Relaxed structures: amorphous SiO2/HfO2 with an oxide layer of 50% V and 50% Yb

Each slab has the added oxide between SiO2 below and HfO2 above. Learned potentials melted, quenched and relaxed it. DFT then relaxed only its middle, for up to 12 steps.

A slab (Hf24O112Si24V4Yb4), relaxed in r2SCAN:
168
Lattice="10.5 0 0 0 10.5 0 0 0 29" pbc="T T F"
O 7.251 0.693 5.021
O 4.544 0.043 5.105
O 0.292 7.362 5.052
O 9.718 9.804 5.137
O 3.735 7.748 5.246
O 1.915 9.595 5.177
O 5.562 2.706 5.495
O 0.119 4.393 5.47
Si 0.486 8.895 5.621
Si 3.477 9.357 5.627
Si 5.759 1.071 5.658
Si 8.717 0.44 5.753
O 9.642 1.796 5.751
O 4.323 5.068 5.751
Si 0.344 5.976 5.948
Si 3.5 6.407 6.208
Si 5.507 4.121 6.367
O 1.92 6.02 6.426
Si 10.071 3.192 6.464
O 6.832 5.11 6.498
O 9.479 6.137 6.878
O 8.721 3.647 7.229
O 8.28 10.356 7.224
O 5.866 0.78 7.254
O 0.529 8.757 7.256
O 3.595 9.379 7.255
Si 8.234 5.179 7.365
O 4.152 6.838 7.635
O 6.113 8.684 7.641
O 0.654 3.058 7.68
O 5.189 3.599 7.875
Si 6.819 10.139 7.908
Si 4.563 8.34 8.059
O 0.574 0.648 8.252
Si 0.458 9.596 8.628
O 7.473 5.186 8.819
Si 0.84 2.083 8.981
Si 6.037 4.374 9.146
O 9.494 9.168 9.222
O 6.665 10.202 9.515
O 2.309 2.049 9.656
O 4.854 8.163 9.738
O 1.53 9.222 9.787
O 5.191 5.537 9.882
O 2.674 6.328 10.063
O 10.316 2.431 10.202
O 6.249 3.217 10.214
Si 4.171 6.596 10.466
Si 6.295 8.992 10.526
O 9.896 6.864 10.567
Si 9.257 8.313 10.586
O 7.629 8.148 10.778
O 4.241 0.93 11.079
Si 2.784 1.629 11.178
Yb 1.087 6.11 11.402
Si 1.239 9.47 11.405
O 8.38 3.483 11.614
O 1.766 0.447 11.746
Si 6.867 2.911 11.682
Si 9.919 3.016 11.693
O 10.135 9.231 11.67
O 6.754 1.282 11.827
O 5.666 9.455 11.902
O 4.386 7.006 11.999
O 2.836 2.886 12.141
O 0.42 4.222 12.134
O 2 8.227 12.127
Si 5.357 0.529 12.189
O 9.941 1.89 12.885
O 6.055 3.465 12.946
Si 3.203 7.467 13.077
O 2.334 6.075 13.264
O 4.891 0.733 13.721
Yb 2.19 3.953 13.736
O 3.708 8.49 14.143
O 7.684 1.693 14.431
V 9.3 2.032 14.568
O 1.349 2.186 14.666
Hf 5.69 2.479 14.678
O 3.906 3.478 14.95
O 4.813 6.045 15.031
O 9.266 3.639 15.084
O 1.214 9.801 15.619
Yb 4.478 9.812 15.584
O 9.906 1.082 15.97
V 1.401 1.152 15.968
O 6.2 3.883 16.011
V 4.397 4.878 16.056
O 5.82 1.087 16.161
O 3.101 0.864 16.343
O 6.216 8.852 16.39
O 2.778 5.429 16.453
O 6.873 6.293 16.485
Hf 8.085 4.596 16.583
O 9.579 5.871 16.604
O 3.053 8.3 16.957
Si 1.587 8.975 16.964
V 6.53 7.608 17.445
O 1.265 2.133 17.485
O 8.049 2.756 17.749
O 0.587 7.999 17.768
Hf 6.324 1.402 18.041
O 4.614 5.149 18.033
O 1.462 10.205 18.135
Yb 9.719 1.366 18.183
O 4.565 2.534 18.195
Hf 3.025 6.4 18.276
O 4.685 10.487 18.343
O 7.955 0.171 18.364
O 8.021 7.904 18.353
Hf 3.015 1.285 18.503
O 8.147 5.204 18.497
O 1.166 5.514 18.527
Hf 9.81 6.449 18.482
O 5.166 7.612 18.625
O 9.967 2.839 19.654
Hf 4.721 3.941 19.727
O 2.748 7.949 19.686
O 6.441 2.549 19.821
O 2.66 2.742 19.819
Hf 8.045 3.804 19.845
Hf 1.059 9.046 19.838
Hf 4.508 9.155 19.805
Hf 8.276 9.319 19.805
Hf 1.096 4.018 19.862
O 9.9 7.96 20.012
O 9.954 0.006 20.141
O 3.062 5.25 20.192
O 2.896 10.486 20.245
O 6.343 5.04 20.342
O 9.875 5.25 20.326
O 6.371 9.918 20.308
O 1.143 4.012 21.91
O 4.643 4.011 21.909
O 8.14 4.013 21.912
O 1.144 9.263 21.908
O 4.641 9.259 21.909
O 8.14 9.262 21.906
O 1.143 1.289 22.103
O 4.642 1.286 22.104
O 8.141 1.289 22.103
O 1.141 6.538 22.102
O 4.642 6.535 22.103
O 8.141 6.537 22.103
Hf 2.891 0.172 22.395
Hf 6.391 0.172 22.394
Hf 9.892 0.175 22.39
Hf 2.89 5.421 22.392
Hf 6.391 5.421 22.394
Hf 9.891 5.423 22.395
Hf 1.143 2.758 23.494
Hf 4.643 2.757 23.492
Hf 8.142 2.757 23.494
Hf 1.143 8.008 23.49
Hf 4.642 8.005 23.493
Hf 8.142 8.008 23.49
O 2.892 1.608 23.921
O 6.392 1.608 23.92
O 9.892 1.61 23.918
O 2.892 4.049 23.865
O 6.389 4.048 23.866
O 9.891 4.051 23.867
O 2.891 6.857 23.917
O 6.392 6.858 23.919
O 9.892 6.861 23.918
O 2.891 9.299 23.866
O 6.392 9.299 23.865
O 9.891 9.301 23.86

A slab (Hf24O112Si24V4Yb4), relaxed in r2SCAN:
168
Lattice="10.5 0 0 0 10.5 0 0 0 29" pbc="T T F"
O 6.674 5.241 5.014
O 9.338 4.465 5.155
O 8.583 6.984 5.244
O 5.724 2.921 5.258
O 5.652 0.36 5.388
O 0.932 2.723 5.531
O 3.814 4.537 5.469
O 0.122 8.522 5.486
O 7.84 9.416 5.482
Si 8.158 5.497 5.643
O 5.369 8.294 5.634
O 1.144 0.239 5.729
Si 5.435 4.437 5.713
O 3.397 1.702 5.821
O 3.029 6.829 5.85
Si 9.041 8.372 5.9
Si 5.002 1.686 6.004
Si 6.322 9.556 6.048
Si 0.051 3.935 6.108
Si 1.845 1.586 6.231
O 1.177 5.092 6.331
Si 1.333 9.261 6.332
Si 2.759 5.348 6.432
O 2.973 9.179 6.375
Si 4.019 7.942 6.466
O 5.596 4.886 7.275
O 8.157 5.403 7.271
O 5.412 1.902 7.549
O 9.838 3.473 7.503
O 8.956 8.503 7.522
O 6.14 9.698 7.666
O 1.737 1.59 7.851
O 4.577 7.365 7.902
O 0.969 8.95 7.889
O 3.217 5.222 8.014
Si 8.679 4.283 8.321
Si 4.744 5.787 8.328
Si 9.995 9.21 8.534
O 9.903 0.354 8.584
O 7.448 3.324 8.78
Si 6.261 2.217 8.901
Si 0.734 1.237 9.107
Si 6.349 9.714 9.286
O 6.737 0.781 9.549
O 9.117 4.96 9.701
O 5.209 5.795 9.816
O 7.436 8.61 9.835
O 5.209 2.918 9.884
O 0.511 2.583 9.987
O 10.172 8.8 10.069
O 4.971 9.294 10.114
O 1.447 0.246 10.208
O 2.905 3.535 10.804
O 2.194 8.364 10.762
Si 0.92 9.392 10.921
Si 4.424 3.233 11.231
Si 1.325 3.395 11.174
O 0.725 4.92 11.17
Si 9.632 5.359 11.191
O 9.244 6.961 11.29
Si 7.853 7.829 11.254
V 3.833 8.652 11.318
Si 5.36 5.977 11.401
O 6.775 6.647 11.622
O 5.08 4.525 12.006
O 4.224 7.003 12.039
O 4.548 1.997 12.254
O 7.727 8.93 12.392
O 0.429 9.567 12.449
O 1.298 2.616 12.599
O 9.108 4.774 12.584
O 3.655 9.611 12.578
O 6.011 0.245 13.731
Si 5.357 1.698 13.671
O 6.572 2.804 13.773
O 1.135 7.338 13.885
O 2.88 4.6 14.034
V 0.18 8.756 14.03
Hf 2.48 2.775 14.212
Yb 9.54 5.825 14.335
Yb 3.157 6.602 14.271
Hf 7.377 9.473 14.278
O 9.14 7.959 14.404
O 4.165 1.901 14.728
O 8.768 0.107 14.802
O 4.827 7.747 14.842
O 9.339 2.908 14.905
V 7.71 3.376 14.998
O 7.809 5.078 15.217
O 0.805 9.768 15.208
O 1.541 2.396 15.9
Yb 10.177 1.129 15.955
O 0.19 5.978 16.134
O 6.622 9.067 16.19
Si 5.422 7.902 16.319
O 7.108 2.665 16.421
O 2.819 6.226 16.398
O 6.242 6.605 16.818
V 1.41 6.127 17.279
O 4.305 8.363 17.491
O 0.933 0.581 17.699
O 3.894 3.734 17.65
O 1.299 7.962 17.744
O 8.826 1 17.838
Hf 2.314 2.57 17.843
O 9.059 7.798 17.828
O 3.492 0.803 17.896
O 1.323 4.391 17.853
O 9.042 4.381 17.935
Hf 7.774 6.158 18.056
Yb 7.707 9.477 18.124
Hf 2.291 9.63 18.183
Hf 7.699 2.872 18.34
O 6.636 4.636 18.744
O 6.809 7.53 19.145
O 6.033 2.307 19.228
O 5.991 9.899 19.178
Hf 4.763 4.206 19.307
O 0.945 6.176 19.302
Hf 10.236 0.821 19.424
O 0.878 2.53 19.386
Hf 10.416 4.402 19.412
Hf 4.958 7.935 19.431
Hf 10.313 7.857 19.41
Hf 4.737 0.855 19.472
O 0.952 9.608 19.686
O 4.064 6.106 19.758
O 3.542 2.596 19.934
O 8.92 2.582 19.936
O 8.983 6.107 19.903
O 3.551 9.508 19.866
O 8.95 9.628 19.885
O 4.851 0.839 21.54
O 10.102 0.847 21.545
O 4.845 4.342 21.535
O 10.096 4.356 21.542
O 4.852 7.837 21.543
O 10.104 7.861 21.552
O 2.321 0.846 21.737
O 7.571 0.846 21.741
O 2.316 4.345 21.728
O 7.568 4.351 21.735
O 2.322 7.848 21.74
O 7.574 7.85 21.747
Hf 3.432 2.596 22.017
Hf 8.681 2.601 22.022
Hf 3.436 6.095 22.019
Hf 8.686 6.1 22.031
Hf 3.437 9.596 22.024
Hf 8.69 9.601 22.036
Hf 0.848 0.849 23.13
Hf 6.097 0.844 23.128
Hf 0.848 4.349 23.125
Hf 6.094 4.344 23.123
Hf 6.099 7.843 23.132
Hf 0.854 7.85 23.135
O 1.991 2.6 23.547
O 4.796 2.595 23.494
O 7.239 2.597 23.547
O 10.047 2.608 23.496
O 1.998 6.095 23.546
O 4.801 6.088 23.497
O 10.055 6.104 23.505
O 4.802 9.592 23.501
O 10.053 9.608 23.516
O 7.244 6.093 23.556
O 1.997 9.601 23.552
O 7.243 9.597 23.558

A slab (Hf24O112Si24V4Yb4), relaxed in r2SCAN:
168
Lattice="10.5 0 0 0 10.5 0 0 0 30" pbc="T T F"
O 9.456 5.36 5.496
O 6.75 5.894 5.517
O 4.896 7.964 5.492
O 4.37 0.25 5.792
O 0.571 7.324 5.792
O 1.628 4.806 5.878
O 4.18 5.397 5.95
O 2.514 9.02 5.893
Si 5.356 6.507 6.111
O 3.513 2.834 6.237
Si 0.357 5.767 6.231
Si 4.083 9.208 6.216
O 0.042 10.028 6.246
O 6.089 2.103 6.259
Si 8.049 5.33 6.323
Si 1.043 8.726 6.453
Si 4.574 1.642 6.61
Si 3.06 4.377 6.551
O 7.927 3.803 6.831
O 8.487 1.21 7.028
Si 7.349 2.369 7.239
Si 9.803 0.37 7.45
O 8.207 6.273 7.643
O 5.62 6.753 7.693
O 4.476 9.098 7.797
O 0.142 5.611 7.852
O 1.114 8.47 8.045
O 4.504 1.344 8.215
O 0.369 1.413 8.155
O 2.906 4.525 8.174
Si 4.758 7.742 8.631
O 9.441 9.755 8.579
O 6.78 2.412 8.775
Si 9.351 6.058 8.757
O 3.315 7.041 8.797
Si 0.017 8.71 9.203
Si 5.217 2.521 9.256
Si 3.604 5.358 9.297
O 4.878 4.182 9.423
O 9.642 7.424 9.507
Si 0.479 1.979 9.666
O 1.818 2.881 9.837
O 9.603 2.747 10.04
O 9.001 5.123 10.024
O 5.552 7.937 9.972
O 4.994 1.905 10.73
O 2.766 5.226 10.664
O 0.645 9.029 10.687
O 0.609 0.976 10.892
Si 2.125 3.814 11.131
Si 9.501 4.003 11.06
Si 5.555 8.32 11.533
O 0.597 4.131 11.687
O 6.942 9.153 11.661
Si 0.301 10.193 11.768
O 4.222 9.018 12.048
Si 4.58 2.269 12.249
O 3.181 3.129 12.169
O 9.291 10.114 12.315
O 5.733 6.912 12.368
O 8.726 3.986 12.472
Si 7.981 9.336 12.872
O 0.515 6.377 13.016
O 5.905 2.827 13.056
O 1.243 10.432 13.117
O 4.414 0.981 13.23
O 3.299 6.236 13.165
O 8.458 7.889 13.436
Si 4.823 6.566 13.666
Yb 3.406 9.655 13.835
Yb 10.427 4.414 13.871
O 0.733 2.509 13.951
V 1.82 6.651 14.01
O 7.189 10.146 14.024
Yb 7.102 4.22 14.255
Si 0.963 1.009 14.41
Hf 6.114 1.244 14.502
O 5.418 5.356 14.47
O 1.933 8.236 14.511
O 4.703 7.923 14.618
O 8.755 5.579 14.777
Si 8.552 7.193 14.889
O 7.784 2.258 15.054
O 2.389 0.827 15.199
O 1.502 5.388 15.211
O 10.256 0.552 15.376
O 9.876 7.813 15.638
O 5.188 2.458 15.819
O 7.255 7.567 15.77
O 4.865 10.36 15.766
Hf 5.622 8.534 16.291
Hf 9.072 1.551 16.567
O 10.014 3.412 16.637
O 6.919 4.548 16.56
Hf 3.591 1.385 16.718
O 7.661 10.398 16.859
O 1.322 8.935 16.985
O 3.244 3.339 17.112
Yb 1.387 4.461 17.155
V 0.116 7.75 17.226
O 10.187 5.91 17.366
Hf 5.36 3.639 17.496
Hf 8.571 4.609 17.607
O 4.23 7.815 17.567
O 7.792 2.666 18.039
O 2.541 0.481 18.194
O 6.542 8.409 18.249
O 5.016 1.784 18.315
O 9.453 8.559 18.265
V 7.921 9.447 18.256
O 9.847 1.032 18.404
O 1.559 7.061 18.369
O 8.027 6.365 18.573
Hf 2.624 8.883 18.629
O 5.103 5.283 18.652
O 1.395 4.386 19.261
Hf 5.075 7.085 19.383
O 4.421 9.465 19.6
O 7.677 10.394 19.622
Hf 8.4 1.846 19.802
O 8.564 4.326 19.809
Hf 1.243 0.907 19.903
O 1.294 9.501 19.935
Hf 4.82 0.845 20.088
Hf 1.409 6.051 20.099
V 8.347 6.018 20.197
O 3.216 7.113 20.319
O 3.062 1.679 20.546
O 9.983 6.738 20.483
O 6.516 1.947 20.592
O 6.748 6.938 20.585
O 10.198 2.013 20.651
O 1.361 0.64 22.212
O 4.871 0.64 22.213
O 8.362 0.638 22.216
O 1.361 5.89 22.212
O 4.868 5.891 22.214
O 8.362 5.887 22.216
O 1.361 3.163 22.405
O 4.863 3.165 22.407
O 8.36 3.163 22.413
O 1.363 8.415 22.404
O 4.865 8.415 22.408
O 8.364 8.414 22.41
Hf 6.612 2.047 22.701
Hf 10.111 2.048 22.699
Hf 3.113 2.051 22.696
Hf 3.114 7.301 22.696
Hf 6.614 7.298 22.7
Hf 10.112 7.299 22.698
Hf 1.362 4.635 23.794
Hf 4.863 4.634 23.796
Hf 8.362 4.634 23.799
Hf 1.365 9.884 23.795
Hf 4.867 9.884 23.797
Hf 8.365 9.883 23.799
O 3.114 0.677 24.165
O 6.613 0.674 24.175
O 10.113 0.676 24.171
O 3.111 3.487 24.22
O 6.61 3.484 24.227
O 10.113 3.486 24.224
O 3.112 5.927 24.166
O 6.612 5.925 24.173
O 10.111 5.926 24.17
O 3.114 8.737 24.221
O 6.614 8.733 24.226
O 10.116 8.736 24.222

A slab (Hf24O112Si24V4Yb4), relaxed in r2SCAN:
168
Lattice="10.5 0 0 0 10.5 0 0 0 30" pbc="T T F"
O 3.771 7.743 5.459
O 9.585 5.311 5.562
O 9.933 0.17 5.737
O 9.465 2.635 5.685
O 1.26 6.575 5.736
O 5.697 9.625 5.739
O 1.648 9.165 5.837
O 7.476 1.032 6.099
O 9.752 8.157 6.115
O 6.062 6.858 6.23
Si 2.315 7.725 6.155
Si 5.131 8.196 6.246
Si 10.224 6.617 6.3
O 4.958 1.707 6.436
Si 9.016 1.282 6.453
Si 9.757 3.975 6.49
Si 0.182 9.459 6.452
Si 6.038 0.501 6.562
O 5.662 4.224 6.804
O 0.708 3.971 7.207
Si 4.71 3.021 7.374
O 3.136 3.356 7.402
Si 5.891 5.716 7.404
O 8.655 4.036 7.679
O 2.402 7.455 7.765
O 4.741 8.423 7.816
O 9.818 6.382 7.872
O 0.458 9.829 8.028
O 6.136 0.165 8.122
O 9.345 1.273 8.074
Si 1.774 3.389 8.273
O 4.539 5.926 8.295
O 7.151 5.95 8.393
Si 8.667 5.42 8.513
Si 3.788 7.325 8.572
O 1.317 1.88 8.703
Si 0.189 0.711 8.862
O 5.104 2.772 8.918
O 2.057 4.313 9.588
Si 6.376 10.382 9.673
O 7.954 10.251 9.856
O 9.036 5.184 10.049
O 3.5 7.677 10.123
O 10.413 0.251 10.383
O 5.839 8.971 10.36
Si 5.087 2.47 10.502
O 5.643 0.968 10.619
Si 2.9 4.265 10.997
O 4.268 5.238 11.004
Si 8.92 0.282 11.052
O 3.583 2.748 11.097
O 8.629 1.85 11.289
O 6.077 3.444 11.368
V 4.488 8.474 11.367
Si 8.62 5.422 11.573
O 6.999 5.865 11.651
Si 5.635 4.919 11.866
O 3.698 9.733 11.915
O 1.962 4.625 12.245
O 9.38 6.704 12.2
O 8.498 9.919 12.344
O 8.879 4.154 12.473
Si 9.141 2.574 12.661
O 5.246 7.549 12.751
Yb 7.8 8.029 12.839
O 0.167 2.24 12.965
O 5.173 5.09 13.423
Yb 0.923 6.737 13.385
O 0.452 8.757 13.494
O 2.976 6.711 13.846
O 8.191 2.072 13.852
Si 4.53 6.531 13.896
Yb 1.585 3.29 13.976
O 6.498 9.274 14.261
O 5.578 1.367 14.522
O 0.333 5.078 14.53
Hf 7.654 0.469 14.74
O 7.883 7.23 14.87
Si 0.305 9.327 14.998
O 9.25 9.857 15.157
O 3.133 2.749 15.413
O 5.176 6.886 15.382
V 6.557 8.06 15.509
O 1.362 10.367 15.634
O 0.722 7.756 15.728
V 4.664 2.033 15.802
O 8.687 4.093 15.915
Si 10.227 4.463 15.922
O 0.667 3.12 15.976
O 5.481 3.526 16.408
O 7.327 1.22 16.513
O 3.025 5.765 16.83
V 1.97 7.26 16.923
O 2.925 8.588 16.924
O 4.449 0.797 16.979
O 6.664 8.872 16.958
Hf 7.485 3.179 17.195
O 0.305 5.298 17.222
Yb 2.083 3.719 17.475
Hf 4.939 5.327 17.592
O 6.957 5.134 17.746
Hf 1.807 10.467 17.661
O 0.011 9.677 17.868
Hf 6.383 0.181 18.211
O 1.8 1.835 18.484
O 8.769 2.77 18.575
O 1.481 7.336 18.607
O 6.12 2.116 18.668
O 4.141 4.051 18.8
O 5.389 6.803 18.888
O 9.039 7.479 18.861
O 8.091 10.046 18.943
Si 9.435 9.156 19.02
Hf 0.104 5.911 19.281
O 2.471 9.754 19.363
O 1.38 4.313 19.51
Hf 7.405 6.126 19.5
O 5.306 9.824 19.57
O 9.03 5 20.002
Hf 5.297 2.949 20.331
Hf 1.633 2.592 20.399
O 6.655 4.419 20.36
O 10.295 9.362 20.371
Hf 8.508 3.051 20.498
Hf 5.1 8.142 20.469
Hf 1.565 8.484 20.562
O 3.489 2.111 20.938
O 10.313 2.086 20.941
O 0.366 6.849 20.946
O 6.941 1.91 21.018
O 6.831 7.275 20.983
O 3.345 7.415 20.976
O 1.666 3.179 22.614
O 5.172 3.179 22.608
O 8.67 3.18 22.611
O 1.671 8.43 22.625
O 5.173 8.431 22.625
O 8.674 8.433 22.626
O 1.67 0.652 22.812
O 5.171 0.651 22.811
O 8.671 0.652 22.819
O 1.672 5.904 22.812
O 5.172 5.905 22.808
O 8.671 5.907 22.813
Hf 3.421 1.769 23.095
Hf 6.921 1.767 23.096
Hf 10.42 1.77 23.1
Hf 3.422 7.021 23.105
Hf 6.921 7.022 23.105
Hf 10.422 7.023 23.107
Hf 1.671 4.433 24.198
Hf 5.171 4.431 24.193
Hf 8.669 4.431 24.197
Hf 1.671 9.686 24.207
Hf 5.17 9.686 24.208
Hf 8.671 9.684 24.211
O 3.421 0.336 24.629
O 6.918 0.333 24.632
O 10.422 0.335 24.633
O 3.422 3.14 24.564
O 6.92 3.138 24.565
O 10.417 3.139 24.572
O 3.423 5.58 24.626
O 6.919 5.579 24.626
O 10.421 5.58 24.626
O 3.421 8.392 24.578
O 6.922 8.39 24.58
O 10.424 8.392 24.582

A slab (Hf24O112Si24V4Yb4), relaxed in r2SCAN:
168
Lattice="10.5 0 0 0 10.5 0 0 0 29" pbc="T T F"
O 0.125 0.099 5.019
O 0.422 7.996 5.077
O 2.744 9.601 5.226
O 8.546 9.056 5.323
O 8.246 1.367 5.444
Si 1.164 9.407 5.485
O 7.656 3.997 5.628
O 8.871 6.288 5.587
Si 9.131 0.048 5.726
Si 9.46 7.758 5.807
O 4.395 0.877 6.176
O 6.388 6.367 6.163
O 4.925 8.612 6.241
Si 7.792 2.586 6.433
Si 7.702 5.45 6.362
Si 3.871 9.848 6.411
O 3.899 6.18 6.884
Si 5.206 7.167 6.924
O 3.931 3.467 6.987
O 6.352 2.299 7.087
O 1.158 9.436 7.097
Si 4.771 2.083 7.219
O 9.624 7.905 7.442
O 9.299 10.493 7.355
O 8.867 2.793 7.644
Si 3.706 4.853 7.819
Si 10.282 9.322 7.903
O 7.91 5.144 7.968
O 3.472 9.816 7.999
O 2.251 5.004 8.518
O 5.641 7.363 8.489
O 4.45 1.598 8.732
Si 8.786 3.986 8.755
O 4.863 4.904 8.958
Si 4.087 0.142 9.304
O 10.244 4.284 9.312
O 10.239 9.3 9.5
Si 1.301 4.542 9.736
Si 5.428 6.255 9.705
O 7.691 3.464 9.867
O 5.525 10.127 9.995
O 1.957 3.158 10.242
O 2.907 0.479 10.364
O 9.037 6.948 10.507
O 4.197 6.884 10.588
Si 9.45 8.47 10.661
O 1.135 5.758 10.807
O 6.548 5.86 10.761
O 8.09 9.379 11.027
Si 2.176 1.768 11.085
Si 6.704 10.252 11.126
O 7.397 1.272 11.271
Si 7.117 2.916 11.278
O 0.699 1.316 11.485
O 0.179 8.31 11.772
O 5.652 3.139 11.909
Yb 8.179 5.757 11.993
Si 0.971 6.888 11.958
Si 3.862 6.45 12.108
O 3.691 4.838 12.246
O 3.201 2.211 12.287
O 8.289 3.479 12.276
O 2.473 7.237 12.428
O 5.953 9.979 12.525
Yb 9.543 1.742 12.554
Si 4.229 3.387 12.746
O 4.917 6.951 13.188
O 0.255 6.139 13.263
O 7.516 6.916 13.525
O 0.581 2.998 13.654
O 3.689 9.9 13.989
Si 5.342 9.917 14.005
O 0.987 0.419 14.119
Si 6.13 7.11 14.278
O 4.346 3.361 14.371
O 1.152 8.154 14.648
V 2.039 9.652 14.635
O 9.222 1.425 14.675
Si 0.963 6.519 14.708
O 5.802 0.744 14.836
O 5.896 8.647 14.783
V 0.594 2.072 15.002
O 8.483 4.45 15.038
O 2.332 5.823 15.081
O 5.827 6.15 15.509
O 2.111 2.203 15.809
Hf 7.618 1.248 15.861
Yb 4.117 5.093 15.87
O 10.428 6.165 15.951
Yb 4.359 1.891 16.118
O 2.179 9.991 16.224
O 6.419 2.843 16.32
O 10.422 3.196 16.323
V 9.466 4.681 16.268
O 7.582 9.962 16.53
O 3.709 3.473 17.426
O 8.339 1.679 17.765
O 8.588 4.562 17.826
O 3.448 5.855 17.812
O 0.462 1.103 17.873
O 3.035 1.05 18.024
O 5.743 1.07 17.974
Hf 1.677 2.768 18.021
O 0.352 8.277 17.959
O 2.828 8.322 18.046
O 6.029 5.014 18.142
O 5.591 7.938 18.096
O 0.906 4.702 18.167
Hf 6.855 3.038 18.279
Hf 1.598 6.614 18.282
O 7.94 7.868 18.294
Hf 6.764 9.643 18.264
Hf 1.584 9.943 18.336
V 6.602 6.538 18.804
Hf 4.102 4.653 19.336
Hf 9.495 1.232 19.413
Hf 4.331 1.167 19.526
Hf 4.104 8.181 19.536
Hf 9.517 8.251 19.492
O 0.187 2.846 19.638
Hf 9.711 4.604 19.577
O 5.357 2.99 19.653
O 0.004 6.483 19.716
O 5.271 9.857 19.737
O 2.792 3.05 19.836
O 0.074 9.993 19.774
O 8.06 10.031 19.794
O 8.141 2.996 19.951
O 7.908 6.165 19.971
O 2.705 6.469 20.009
O 5.324 6.461 20.015
O 2.781 9.947 20.002
O 3.924 1.196 21.598
O 9.177 1.197 21.61
O 3.925 4.703 21.603
O 9.176 4.699 21.611
O 3.924 8.195 21.6
O 9.177 8.194 21.61
O 1.398 1.196 21.796
O 6.649 1.197 21.8
O 1.395 4.699 21.79
O 6.65 4.698 21.8
O 1.394 8.193 21.796
O 6.649 8.197 21.802
Hf 2.514 2.948 22.078
Hf 7.767 2.947 22.09
Hf 2.515 6.447 22.082
Hf 7.767 6.449 22.094
Hf 2.512 9.945 22.08
Hf 7.765 9.947 22.092
Hf 5.175 1.196 23.184
Hf 10.432 1.195 23.191
Hf 5.178 4.697 23.188
Hf 10.433 4.696 23.191
Hf 5.174 8.196 23.188
Hf 10.43 8.194 23.194
O 1.079 2.949 23.607
O 3.882 2.948 23.552
O 6.323 2.947 23.611
O 9.136 2.947 23.565
O 1.079 6.442 23.614
O 6.322 6.445 23.616
O 3.88 6.455 23.561
O 9.134 6.452 23.57
O 1.08 9.944 23.613
O 3.881 9.948 23.553
O 6.323 9.947 23.616
O 9.137 9.948 23.563
